Relaxed structures from a DFT study of OH on S's site in free-standing monolayer 1T-SnS2

They can include metastable forms and reference structures, such as a clean host or a free molecule. Learned potentials proposed many of the starting structures, and made any amorphous part.

A slab (HOS71Sn36, charge +2, net moment 1 μB), relaxed in r2SCAN+rVV10:
109
Lattice="21.931 0 0 -10.9655 18.9928 0 0 0 19" pbc="T T F"
S 1.826 1.058 7.823
S 20.106 1.058 7.823
S 0 4.219 7.825
S 5.497 1.063 7.934
S 16.434 1.064 7.932
S 3.71 4.253 7.858
S 18.22 4.254 7.856
S -1.841 7.395 7.934
S 1.84 7.395 7.934
S 10.965 16.819 7.855
S -7.309 16.868 7.933
S 7.309 16.868 7.931
S 9.146 1.072 8.001
S 12.783 1.071 7.999
S 7.335 4.235 7.987
S 10.965 4.235 8.028
S 14.594 4.235 7.985
S 5.507 7.402 7.987
S 9.147 7.392 8.036
S 12.783 7.392 8.036
S 16.423 7.402 7.986
S 7.321 10.545 8.026
S 10.965 10.541 8.035
S 14.609 10.545 8.027
S -3.673 10.553 8
S 0 10.558 7.98
S 3.673 10.552 7.999
S -5.492 13.702 8
S -1.834 13.715 8.001
S 1.833 13.715 8
S 5.491 13.702 7.998
S 9.137 13.689 7.984
S 12.794 13.689 7.985
S -3.65 16.881 7.98
S -0.001 16.89 8.001
S 3.649 16.88 7.978
Sn 1.857 3.183 9.199
Sn 20.072 3.185 9.197
Sn 10.966 18.958 9.196
Sn 5.487 3.171 9.395
Sn 16.443 3.171 9.392
Sn 0 6.34 9.354
Sn 3.661 6.333 9.395
Sn 18.269 6.334 9.394
Sn -1.827 9.503 9.435
Sn 1.826 9.503 9.435
Sn -5.477 15.826 9.435
Sn 5.476 15.826 9.433
Sn 9.14 15.821 9.391
Sn 12.791 15.821 9.393
Sn -7.304 18.99 9.353
Sn -3.651 18.99 9.436
Sn 3.65 18.99 9.433
Sn 7.303 18.989 9.351
Sn 9.141 3.168 9.49
Sn 12.789 3.168 9.488
Sn 7.318 6.336 9.482
Sn 10.965 6.335 9.515
Sn 14.612 6.336 9.481
Sn 5.486 9.499 9.489
Sn 9.141 9.495 9.513
Sn 12.79 9.496 9.514
Sn 16.444 9.5 9.489
Sn -3.652 12.665 9.479
Sn 0 12.667 9.464
Sn 3.651 12.665 9.478
Sn 7.31 12.658 9.487
Sn 10.965 12.653 9.479
Sn 14.62 12.658 9.489
Sn -1.825 15.826 9.465
Sn 1.823 15.826 9.464
Sn -0.001 18.989 9.479
O 0.003 2.11 10.207
S 3.539 2.12 10.79
S 18.392 2.119 10.788
S -1.778 5.172 10.79
S 1.777 5.172 10.79
S -9.204 18.034 10.789
S 9.203 18.034 10.787
S 7.259 2.106 10.912
S 14.671 2.106 10.91
S 5.442 5.253 10.89
S 16.489 5.253 10.888
S -3.626 8.401 10.911
S 0 8.398 10.885
S 3.625 8.401 10.911
S -1.821 11.591 10.931
S 1.821 11.591 10.93
S -7.332 14.82 10.91
S -3.667 14.787 10.931
S 0 14.773 10.934
S 3.667 14.787 10.929
S 7.331 14.82 10.908
S 10.965 14.82 10.887
S -1.846 17.942 10.931
S 1.846 17.942 10.93
S -5.522 17.961 10.885
S 5.521 17.961 10.882
S 10.966 2.101 10.954
S 9.123 5.267 10.965
S 12.808 5.266 10.963
S 7.294 8.434 10.963
S 10.965 8.443 10.984
S 14.636 8.434 10.963
S -5.475 11.613 10.953
S 5.474 11.613 10.952
S 9.137 11.626 10.962
S 12.793 11.626 10.962
H 0.004 2.108 11.177

A slab (HOS71Sn36, charge +1), relaxed in r2SCAN+rVV10:
109
Lattice="21.931 0 0 -10.9655 18.9928 0 0 0 19" pbc="T T F"
S 1.825 1.057 7.823
S 20.108 1.057 7.825
S 0 4.214 7.825
S 3.703 4.248 7.842
S 18.229 4.247 7.841
S 10.966 16.828 7.844
S 5.489 1.059 7.919
S 16.444 1.059 7.918
S 7.325 4.225 7.939
S 14.605 4.225 7.938
S -1.834 7.387 7.919
S 1.835 7.387 7.919
S 5.494 7.396 7.939
S 16.437 7.396 7.939
S 9.135 13.701 7.94
S 12.796 13.701 7.94
S -7.312 16.875 7.92
S 7.312 16.875 7.919
S 9.139 1.056 7.964
S 12.791 1.056 7.963
S 10.965 4.222 7.963
S 9.143 7.388 7.96
S 12.788 7.389 7.96
S 10.966 10.545 7.96
S -3.658 10.551 7.964
S 0 10.551 7.96
S 3.658 10.551 7.965
S 7.312 10.55 7.964
S 14.619 10.55 7.964
S -5.484 13.714 7.965
S -1.828 13.716 7.974
S 1.828 13.716 7.974
S 5.484 13.714 7.964
S -3.655 16.882 7.96
S 0 16.882 7.973
S 3.655 16.881 7.959
Sn 1.861 3.184 9.195
Sn 20.068 3.184 9.196
Sn 10.967 18.957 9.199
Sn 10.966 -0.002 9.436
Sn 5.49 3.17 9.371
Sn 9.139 3.167 9.426
Sn 12.791 3.167 9.425
Sn 16.44 3.171 9.37
Sn 0.001 6.341 9.353
Sn 3.665 6.334 9.373
Sn 7.316 6.333 9.412
Sn 10.965 6.331 9.431
Sn 14.615 6.334 9.412
Sn 18.267 6.334 9.371
Sn -1.828 9.499 9.418
Sn 1.828 9.499 9.418
Sn 5.486 9.496 9.427
Sn 9.139 9.496 9.431
Sn 12.792 9.496 9.431
Sn 16.446 9.496 9.426
Sn -3.654 12.662 9.438
Sn 0 12.663 9.44
Sn 3.654 12.662 9.438
Sn 7.312 12.659 9.427
Sn 10.965 12.656 9.413
Sn 14.62 12.659 9.427
Sn -5.48 15.825 9.419
Sn -1.827 15.826 9.439
Sn 1.826 15.826 9.439
Sn 5.48 15.825 9.418
Sn 9.14 15.818 9.372
Sn 12.791 15.818 9.371
Sn -7.3 18.987 9.353
Sn -3.652 18.99 9.419
Sn 3.652 18.991 9.417
Sn 7.301 18.987 9.354
O 0.003 2.107 10.207
S 3.547 2.12 10.78
S 18.384 2.12 10.779
S -1.783 5.175 10.779
S 1.782 5.175 10.779
S 16.477 5.258 10.85
S -9.201 18.027 10.78
S 9.201 18.025 10.78
S 7.272 2.113 10.874
S 10.966 2.111 10.898
S 14.659 2.112 10.873
S 5.454 5.258 10.851
S 9.127 5.272 10.892
S 12.804 5.272 10.891
S -3.638 8.406 10.874
S 0 8.405 10.865
S 3.638 8.407 10.875
S 7.303 8.432 10.892
S 10.966 8.44 10.899
S 14.628 8.432 10.892
S -5.484 11.605 10.899
S -1.827 11.595 10.9
S 1.827 11.595 10.9
S 5.484 11.606 10.899
S 9.141 11.616 10.893
S 12.79 11.617 10.893
S -7.332 14.804 10.875
S -3.664 14.778 10.9
S 0 14.772 10.907
S 3.664 14.778 10.899
S 7.332 14.804 10.874
S 10.965 14.805 10.852
S -1.837 17.942 10.899
S 1.838 17.942 10.899
S -5.513 17.955 10.865
S 5.513 17.955 10.865
H 0.007 2.104 11.177

A slab (HOS71Sn36, net moment 1 μB), relaxed in r2SCAN+rVV10:
109
Lattice="21.931 0 0 -10.9655 18.9928 0 0 0 19" pbc="T T F"
S 1.816 1.062 7.82
S 20.118 1.064 7.825
S -0.001 4.206 7.82
S 5.506 1.066 7.928
S 16.43 1.066 7.928
S 3.711 4.254 7.851
S 18.227 4.25 7.853
S -1.844 7.4 7.926
S 1.849 7.4 7.927
S 10.966 16.829 7.857
S -7.307 16.863 7.927
S 7.31 16.863 7.929
S 9.136 1.062 7.978
S 12.798 1.062 7.977
S 7.328 4.219 7.954
S 10.966 4.225 7.979
S 14.606 4.219 7.951
S 5.489 7.404 7.955
S 9.15 7.395 7.976
S 12.783 7.395 7.975
S 16.445 7.404 7.951
S -3.657 10.548 7.977
S 3.66 10.548 7.98
S 10.967 10.541 7.976
S 0.002 10.556 7.973
S 7.314 10.553 7.981
S 14.62 10.553 7.979
S -5.488 13.72 7.978
S -1.819 13.723 7.988
S 1.823 13.723 7.989
S 5.491 13.72 7.98
S 9.129 13.709 7.955
S 12.805 13.707 7.953
S -3.651 16.883 7.974
S 0.002 16.876 7.989
S 3.654 16.882 7.975
Sn 1.863 3.186 9.193
Sn 20.072 3.184 9.205
Sn 10.967 18.963 9.21
Sn 3.662 -0.001 9.361
Sn 7.313 0 9.433
Sn 14.621 0 9.432
Sn 18.271 -0.001 9.362
Sn 5.49 3.17 9.386
Sn 9.14 3.169 9.442
Sn 12.794 3.17 9.44
Sn 16.444 3.171 9.384
Sn -3.66 6.335 9.383
Sn 0.002 6.338 9.36
Sn 3.663 6.336 9.387
Sn 7.315 6.335 9.43
Sn 10.967 6.334 9.447
Sn 14.619 6.335 9.427
Sn -5.483 9.498 9.441
Sn -1.825 9.499 9.429
Sn 1.829 9.499 9.432
Sn 5.487 9.499 9.445
Sn 9.14 9.499 9.448
Sn 12.794 9.499 9.447
Sn -7.31 12.663 9.442
Sn 7.314 12.663 9.443
Sn 10.967 12.661 9.43
Sn -9.138 15.824 9.385
Sn -5.48 15.83 9.431
Sn 5.483 15.829 9.433
Sn 9.141 15.825 9.388
Sn 10.967 0.002 9.453
Sn -3.653 12.664 9.452
Sn 0.002 12.664 9.455
Sn 3.657 12.664 9.455
Sn -1.826 15.829 9.455
Sn 1.828 15.829 9.456
O 0.006 2.113 10.211
S 3.547 2.139 10.79
S 18.383 2.136 10.795
S -1.794 5.172 10.792
S 1.797 5.169 10.79
S -9.21 18.021 10.795
S 9.212 18.02 10.797
S 7.275 2.115 10.89
S 10.968 2.123 10.916
S 14.659 2.115 10.888
S 5.447 5.255 10.867
S 9.137 5.273 10.91
S 12.798 5.273 10.908
S 16.488 5.256 10.865
S -3.637 8.409 10.887
S 0.001 8.416 10.877
S 3.64 8.41 10.891
S 7.306 8.443 10.911
S 10.967 8.443 10.916
S 14.629 8.443 10.909
S -5.49 11.603 10.916
S -1.82 11.591 10.915
S 1.822 11.592 10.917
S 5.494 11.604 10.918
S 9.137 11.615 10.911
S 12.798 11.615 10.91
S -7.33 14.806 10.889
S -3.665 14.788 10.916
S 0.001 14.773 10.924
S 3.668 14.788 10.917
S 7.333 14.806 10.891
S 10.968 14.818 10.868
S -1.843 17.942 10.916
S 1.846 17.942 10.916
S -5.504 17.953 10.879
S 5.507 17.953 10.88
H 0.012 2.11 11.18

A slab (HOS71Sn36, net moment 1 μB), relaxed in r2SCAN+rVV10:
109
Lattice="21.931 0 0 -10.9655 18.9928 0 0 0 19" pbc="T T F"
S 1.819 1.081 7.82
S 20.123 1.082 7.821
S 0.006 4.223 7.823
S 5.507 1.083 7.925
S 16.435 1.083 7.925
S 7.331 4.234 7.95
S 14.611 4.234 7.95
S 3.71 4.268 7.852
S 18.232 4.268 7.852
S -1.839 7.415 7.925
S 1.851 7.415 7.925
S 5.493 7.419 7.949
S 16.45 7.419 7.949
S 9.132 13.724 7.947
S 12.81 13.724 7.947
S 10.971 16.843 7.85
S -7.303 16.879 7.923
S 7.315 16.879 7.924
S 9.139 1.078 7.973
S 12.803 1.078 7.974
S 10.971 4.24 7.976
S 9.155 7.41 7.971
S 12.788 7.41 7.97
S -3.652 10.563 7.971
S 0.006 10.571 7.966
S 3.663 10.563 7.971
S 7.318 10.569 7.973
S 10.971 10.556 7.969
S 14.624 10.569 7.973
S -5.484 13.736 7.971
S -1.815 13.739 7.979
S 1.827 13.739 7.979
S 5.495 13.736 7.971
S -3.648 16.9 7.967
S 0.006 16.893 7.98
S 3.659 16.9 7.967
Sn 1.864 3.202 9.202
Sn 20.078 3.202 9.203
Sn 10.971 18.975 9.201
Sn 3.665 0.015 9.358
Sn 7.317 0.017 9.427
Sn 10.971 0.017 9.447
Sn 14.626 0.017 9.427
Sn 18.277 0.015 9.36
Sn 5.493 3.187 9.382
Sn 9.144 3.185 9.439
Sn 12.798 3.185 9.439
Sn 16.449 3.187 9.382
Sn 10.971 6.349 9.442
Sn -3.655 6.352 9.382
Sn 0.006 6.355 9.362
Sn 3.667 6.352 9.382
Sn 7.319 6.351 9.424
Sn 14.623 6.351 9.424
Sn -5.479 9.515 9.436
Sn -1.821 9.516 9.426
Sn 1.833 9.516 9.426
Sn 5.49 9.515 9.436
Sn 9.144 9.514 9.441
Sn 12.798 9.514 9.441
Sn -7.306 12.679 9.436
Sn -3.649 12.68 9.444
Sn 0.006 12.681 9.445
Sn 3.66 12.68 9.444
Sn 7.317 12.679 9.436
Sn 10.971 12.677 9.422
Sn -9.133 15.839 9.381
Sn -5.476 15.845 9.426
Sn -1.821 15.845 9.446
Sn 1.833 15.845 9.446
Sn 5.487 15.845 9.426
Sn 9.144 15.839 9.381
O 0.006 2.13 10.211
S 3.553 2.153 10.792
S 18.389 2.153 10.792
S -1.791 5.189 10.793
S 1.802 5.189 10.792
S -9.208 18.036 10.79
S 9.219 18.035 10.791
S 7.279 2.13 10.886
S 10.971 2.138 10.912
S 14.663 2.13 10.886
S 5.452 5.273 10.864
S 9.14 5.289 10.905
S 12.802 5.289 10.905
S 16.491 5.273 10.864
S -3.634 8.427 10.884
S 0.006 8.435 10.875
S 3.645 8.427 10.884
S 7.31 8.46 10.904
S 10.971 8.46 10.909
S 14.632 8.46 10.904
S -5.486 11.62 10.909
S -1.815 11.61 10.908
S 1.826 11.61 10.908
S 5.497 11.62 10.909
S 9.141 11.63 10.903
S 12.802 11.63 10.903
S -7.325 14.821 10.884
S -3.659 14.804 10.908
S 0.006 14.79 10.914
S 3.671 14.804 10.908
S 7.336 14.821 10.884
S 10.971 14.832 10.862
S -5.5 17.968 10.874
S -1.839 17.957 10.909
S 1.85 17.957 10.909
S 5.511 17.968 10.875
H 0.007 2.131 11.18

A slab (HOS71Sn36, charge +1), relaxed in HSE06:
109
Lattice="21.9573 0 0 -10.9787 19.0156 0 0 0 19" pbc="T T F"
S 1.826 1.059 7.834
S 20.134 1.06 7.834
S 0.001 4.219 7.835
S 5.495 1.06 7.93
S 16.464 1.061 7.929
S 14.623 4.231 7.949
S 3.708 4.253 7.852
S 18.249 4.254 7.85
S -1.835 7.397 7.931
S 1.836 7.396 7.931
S 5.503 7.405 7.95
S 9.146 13.717 7.948
S 12.813 13.717 7.949
S 10.98 16.849 7.851
S -7.319 16.896 7.93
S 7.321 16.897 7.929
S 9.151 1.059 7.976
S 12.807 1.059 7.976
S 7.336 4.231 7.95
S 10.979 4.228 7.976
S 9.155 7.398 7.972
S 12.803 7.398 7.972
S 16.456 7.406 7.95
S -3.662 10.564 7.977
S 0.001 10.564 7.973
S 3.663 10.564 7.976
S 7.322 10.563 7.975
S 10.979 10.557 7.972
S 14.637 10.563 7.976
S -5.49 13.73 7.977
S -1.83 13.733 7.986
S 1.831 13.733 7.985
S 5.491 13.731 7.975
S -3.659 16.902 7.972
S 0 16.903 7.985
S 3.66 16.902 7.971
Sn 1.866 3.188 9.19
Sn 20.091 3.19 9.187
Sn 10.98 18.977 9.191
Sn -7.309 19.01 9.35
Sn 7.311 19.01 9.349
Sn 7.323 -0.002 9.415
Sn 10.979 -0.001 9.433
Sn 14.635 -0.002 9.413
Sn 5.499 3.175 9.365
Sn 9.151 3.171 9.423
Sn 12.807 3.171 9.422
Sn 16.459 3.175 9.364
Sn 0.001 6.349 9.351
Sn 3.67 6.342 9.365
Sn 7.325 6.341 9.408
Sn 10.979 6.339 9.428
Sn 14.633 6.342 9.408
Sn 18.289 6.343 9.365
Sn -1.829 9.511 9.416
Sn 1.831 9.511 9.415
Sn 5.493 9.508 9.422
Sn 9.15 9.507 9.427
Sn 12.808 9.507 9.428
Sn 16.465 9.508 9.423
Sn -7.32 12.674 9.422
Sn -3.658 12.677 9.434
Sn 0.001 12.678 9.436
Sn 3.66 12.677 9.433
Sn 7.321 12.674 9.421
Sn 10.979 12.671 9.407
Sn -5.485 15.844 9.415
Sn -1.828 15.845 9.436
Sn 1.829 15.845 9.435
Sn 5.487 15.844 9.413
Sn 9.151 15.836 9.364
Sn 12.808 15.836 9.364
O 0.004 2.109 10.2
S 3.554 2.124 10.758
S 18.405 2.125 10.757
S -1.787 5.183 10.757
S 1.788 5.183 10.758
S 5.46 5.264 10.829
S 16.499 5.264 10.829
S 0.001 8.416 10.846
S 10.979 14.824 10.828
S -9.212 18.045 10.758
S -5.519 17.976 10.845
S 5.52 17.977 10.844
S 9.213 18.045 10.757
S 7.282 2.116 10.854
S 10.979 2.114 10.879
S 14.677 2.116 10.853
S 9.138 5.279 10.873
S 12.82 5.279 10.872
S -3.643 8.416 10.854
S 3.644 8.416 10.854
S 7.312 8.443 10.872
S 14.646 8.443 10.873
S 10.979 8.452 10.88
S -5.49 11.62 10.879
S -1.829 11.61 10.881
S 1.83 11.61 10.88
S 5.492 11.62 10.878
S 9.153 11.632 10.871
S 12.805 11.632 10.872
S -7.341 14.821 10.853
S -3.668 14.796 10.88
S 0.001 14.79 10.888
S 3.67 14.796 10.879
S 7.342 14.821 10.852
S -1.838 17.964 10.88
S 1.84 17.964 10.879
H 0.005 2.108 11.166

A slab (HOS71Sn36, net moment 1 μB), relaxed in HSE06:
109
Lattice="21.9573 0 0 -10.9787 19.0156 0 0 0 19" pbc="T T F"
S 1.816 1.068 7.828
S 20.145 1.069 7.829
S 0.001 4.204 7.835
S 5.509 1.068 7.932
S 16.45 1.068 7.931
S 3.71 4.253 7.863
S 18.246 4.255 7.857
S -1.846 7.402 7.934
S 1.847 7.401 7.936
S 9.138 13.723 7.945
S 12.819 13.723 7.944
S -7.318 16.886 7.924
S 7.319 16.885 7.925
S 10.979 16.851 7.852
S 9.145 1.063 7.978
S 12.814 1.063 7.978
S 7.334 4.221 7.959
S 10.978 4.227 7.983
S 14.622 4.221 7.956
S 5.494 7.407 7.957
S 9.159 7.398 7.977
S 12.797 7.399 7.976
S 16.464 7.407 7.954
S 10.979 10.55 7.97
S -3.661 10.555 7.972
S 0.001 10.562 7.969
S 3.662 10.554 7.974
S 7.321 10.561 7.975
S 14.637 10.561 7.973
S -5.496 13.736 7.967
S -1.822 13.738 7.975
S 1.824 13.737 7.976
S 5.497 13.736 7.969
S -3.658 16.905 7.966
S 0.001 16.897 7.979
S 3.66 16.904 7.967
Sn 1.863 3.186 9.199
Sn 20.09 3.19 9.192
Sn 10.981 18.982 9.195
Sn 7.321 -0.002 9.415
Sn 10.979 -0.001 9.433
Sn 14.638 -0.002 9.415
Sn 5.496 3.172 9.378
Sn 9.15 3.17 9.431
Sn 12.807 3.17 9.43
Sn 16.461 3.172 9.374
Sn 0.001 6.342 9.361
Sn 3.666 6.34 9.377
Sn 7.322 6.339 9.418
Sn 10.979 6.339 9.434
Sn 14.635 6.34 9.415
Sn 18.291 6.342 9.375
Sn -5.491 9.508 9.423
Sn -1.828 9.508 9.414
Sn 1.829 9.508 9.416
Sn 5.491 9.507 9.425
Sn 9.15 9.508 9.428
Sn 12.808 9.508 9.427
Sn -7.32 12.676 9.416
Sn -3.659 12.678 9.425
Sn 0.001 12.678 9.427
Sn 3.66 12.677 9.427
Sn 7.321 12.676 9.418
Sn 10.979 12.675 9.404
Sn -5.487 15.847 9.407
Sn -1.829 15.846 9.427
Sn 1.83 15.846 9.428
Sn 5.489 15.847 9.409
Sn 9.151 15.841 9.365
Sn 12.808 15.841 9.363
Sn -7.313 19.013 9.352
Sn 7.315 19.013 9.352
O 0.007 2.104 10.207
S 3.557 2.138 10.771
S 18.402 2.14 10.768
S -1.804 5.174 10.771
S 1.803 5.174 10.774
S 5.453 5.26 10.843
S 16.504 5.26 10.839
S -7.338 14.819 10.849
S 10.98 14.832 10.828
S -9.224 18.033 10.765
S -5.508 17.968 10.846
S 5.51 17.969 10.847
S 9.226 18.034 10.765
S 7.286 2.112 10.862
S 10.979 2.12 10.886
S 14.673 2.113 10.86
S 9.147 5.277 10.882
S 12.811 5.277 10.881
S -3.644 8.422 10.858
S 0 8.43 10.852
S 3.644 8.421 10.86
S 7.314 8.454 10.878
S 10.979 8.454 10.882
S 14.644 8.453 10.876
S -5.498 11.618 10.875
S -1.823 11.608 10.875
S 1.823 11.609 10.876
S 5.498 11.618 10.878
S 9.147 11.628 10.871
S 12.812 11.628 10.87
S -3.669 14.803 10.872
S 0.001 14.79 10.879
S 3.67 14.803 10.874
S 7.34 14.82 10.851
S -1.845 17.958 10.879
S 1.847 17.958 10.879
H 0.011 2.101 11.172

A slab (HOS71Sn36, charge -2, net moment 1 μB), relaxed in r2SCAN+rVV10:
109
Lattice="21.931 0 0 -10.9655 18.9928 0 0 0 19" pbc="T T F"
S 1.896 1.049 7.621
S 20.072 1.05 7.692
S 0.059 4.298 7.655
S 10.996 16.885 7.735
S 5.537 1.075 7.78
S 3.699 4.242 7.754
S 7.344 4.228 7.844
S 18.395 4.284 7.83
S 1.871 7.433 7.815
S 5.505 7.409 7.849
S 9.148 13.703 7.831
S 12.822 13.719 7.825
S 7.308 16.849 7.826
S -7.276 16.861 7.775
S -3.629 16.886 7.842
S 16.446 0.947 7.883
S 9.158 1.065 7.865
S 12.809 1.072 7.918
S 11.004 4.228 7.923
S -1.832 7.425 7.851
S 9.179 7.398 7.888
S 12.82 7.386 7.925
S 16.461 7.4 7.901
S 10.99 10.541 7.874
S -3.644 10.563 7.873
S 0.023 10.576 7.873
S 3.68 10.562 7.879
S 7.333 10.558 7.88
S 14.647 10.561 7.88
S -5.467 13.725 7.851
S -1.798 13.729 7.871
S 1.839 13.729 7.895
S 5.502 13.728 7.886
S 0.014 16.886 7.885
S 3.661 16.895 7.921
S 14.624 4.234 7.973
Sn 0.032 0.119 9.097
Sn 1.774 3.127 9.115
Sn -1.672 3.166 9.125
Sn 3.673 0.014 9.19
Sn 0.026 6.352 9.249
Sn 9.18 15.843 9.243
Sn -9.137 15.869 9.237
Sn 7.323 0.012 9.298
Sn 5.468 3.176 9.255
Sn 9.138 3.173 9.342
Sn -3.623 6.304 9.348
Sn 3.661 6.312 9.27
Sn 7.325 6.336 9.326
Sn -1.806 9.504 9.336
Sn 1.848 9.506 9.333
Sn 5.499 9.497 9.34
Sn 9.159 9.504 9.349
Sn -7.296 12.679 9.32
Sn -3.638 12.67 9.335
Sn 7.332 12.676 9.34
Sn 10.989 12.678 9.309
Sn -5.469 15.841 9.293
Sn -1.812 15.838 9.334
Sn 7.327 18.961 9.26
Sn 10.982 0.009 9.36
Sn 14.638 0.022 9.407
Sn 12.805 3.159 9.43
Sn 16.448 3.197 9.446
Sn 10.991 6.336 9.385
Sn 14.658 6.351 9.423
Sn -5.455 9.496 9.355
Sn 12.815 9.512 9.356
Sn 0.018 12.671 9.35
Sn 3.675 12.672 9.364
Sn 1.844 15.836 9.37
Sn 5.497 15.837 9.361
O 0.052 2.122 9.909
S -9.176 18.046 10.642
S 3.559 2.125 10.653
S -1.701 5.192 10.723
S 1.817 5.183 10.674
S -7.324 14.829 10.748
S 10.992 14.823 10.736
S -5.497 17.962 10.731
S 9.272 17.992 10.666
S 7.252 2.119 10.764
S 10.913 2.124 10.84
S 5.462 5.257 10.756
S 9.129 5.282 10.821
S -3.599 8.444 10.807
S 0.042 8.429 10.782
S 3.662 8.408 10.78
S 7.319 8.451 10.808
S 10.97 8.465 10.832
S 14.624 8.501 10.842
S -5.478 11.629 10.806
S -1.802 11.616 10.809
S 1.838 11.601 10.82
S 5.517 11.6 10.816
S 9.158 11.625 10.8
S 12.808 11.647 10.8
S -3.658 14.801 10.789
S 0.001 14.77 10.82
S 3.687 14.773 10.841
S 7.363 14.797 10.783
S -1.849 17.943 10.8
S 1.831 17.92 10.843
S 5.541 17.933 10.832
S 14.464 2.027 10.946
S 18.724 2.013 10.922
S 12.793 5.295 10.877
S 16.494 5.484 10.925
H 19.806 1.307 11.379

A slab (HOS71Sn36, charge -2, net moment 1 μB), relaxed in r2SCAN+rVV10:
109
Lattice="21.931 0 0 -10.9655 18.9928 0 0 0 19" pbc="T T F"
S 1.787 1.058 7.822
S 20.1 1.063 7.817
S -0.027 4.196 7.822
S 5.497 1.069 7.945
S 16.395 1.057 7.941
S 3.7 4.253 7.867
S 18.213 4.252 7.869
S -1.874 7.393 7.939
S 1.838 7.403 7.938
S 10.955 16.823 7.863
S -7.333 16.852 7.941
S 7.277 16.85 7.936
S 9.113 1.052 8.002
S 12.782 1.061 8.003
S 7.304 4.214 7.975
S 10.956 4.226 8.009
S 14.577 4.215 7.978
S 5.468 7.394 7.97
S 9.139 7.393 8.003
S 12.761 7.385 8.005
S 16.429 7.403 7.979
S -3.685 10.543 7.998
S 3.632 10.544 7.992
S 10.943 10.535 8.001
S -0.011 10.558 7.988
S 7.304 10.552 8.001
S 14.608 10.552 8.008
S -5.512 13.709 7.999
S -1.835 13.723 8.007
S 1.797 13.714 8.003
S 5.475 13.718 7.995
S 9.105 13.694 7.971
S 12.792 13.704 7.976
S -3.663 16.884 7.993
S -0.027 16.873 8.008
S 3.64 16.884 7.991
Sn 1.841 3.183 9.21
Sn 20.057 3.176 9.214
Sn 10.944 18.957 9.206
Sn 5.469 3.166 9.408
Sn 16.428 3.164 9.41
Sn -0.018 6.33 9.375
Sn 3.641 6.332 9.403
Sn 18.255 6.327 9.408
Sn 1.808 9.494 9.447
Sn 5.463 15.826 9.45
Sn 9.118 15.822 9.403
Sn 12.773 15.823 9.407
Sn -7.328 18.99 9.38
Sn 7.289 18.989 9.372
Sn 9.12 3.165 9.473
Sn 12.775 3.164 9.474
Sn 7.294 6.33 9.457
Sn 10.948 6.329 9.481
Sn 14.603 6.328 9.46
Sn -1.844 9.493 9.45
Sn 5.466 9.494 9.464
Sn 9.121 9.494 9.476
Sn 12.775 9.494 9.48
Sn 16.43 9.492 9.472
Sn -3.674 12.66 9.477
Sn -0.019 12.66 9.473
Sn 3.636 12.659 9.471
Sn 7.292 12.659 9.464
Sn 10.947 12.659 9.455
Sn 14.601 12.66 9.471
Sn -5.502 15.828 9.453
Sn -1.846 15.825 9.477
Sn 1.809 15.825 9.476
Sn -3.675 18.99 9.456
Sn -0.019 18.99 9.48
Sn 3.637 18.989 9.456
O -0.038 2.101 10.215
S 3.534 2.144 10.817
S 18.377 2.135 10.816
S -1.822 5.155 10.814
S 1.789 5.171 10.814
S -9.25 18.014 10.813
S 9.203 18.022 10.811
S 7.244 2.105 10.919
S 14.631 2.104 10.92
S 5.418 5.249 10.891
S 9.12 5.276 10.945
S 12.774 5.266 10.945
S 16.474 5.257 10.899
S -3.662 8.4 10.917
S -0.009 8.413 10.9
S 3.611 8.401 10.911
S 7.293 8.441 10.94
S 14.616 8.438 10.946
S -5.514 11.596 10.947
S -1.835 11.592 10.94
S 1.798 11.583 10.936
S 5.477 11.606 10.942
S 9.111 11.607 10.938
S 12.78 11.617 10.944
S -7.359 14.798 10.917
S -3.679 14.784 10.943
S -0.027 14.764 10.948
S 3.655 14.783 10.94
S 7.302 14.795 10.912
S 10.952 14.815 10.894
S -1.87 17.934 10.944
S 1.831 17.942 10.945
S 5.483 17.944 10.9
S -5.521 17.955 10.906
S 10.955 2.119 10.952
S 10.938 8.435 10.95
H -0.051 2.09 11.183
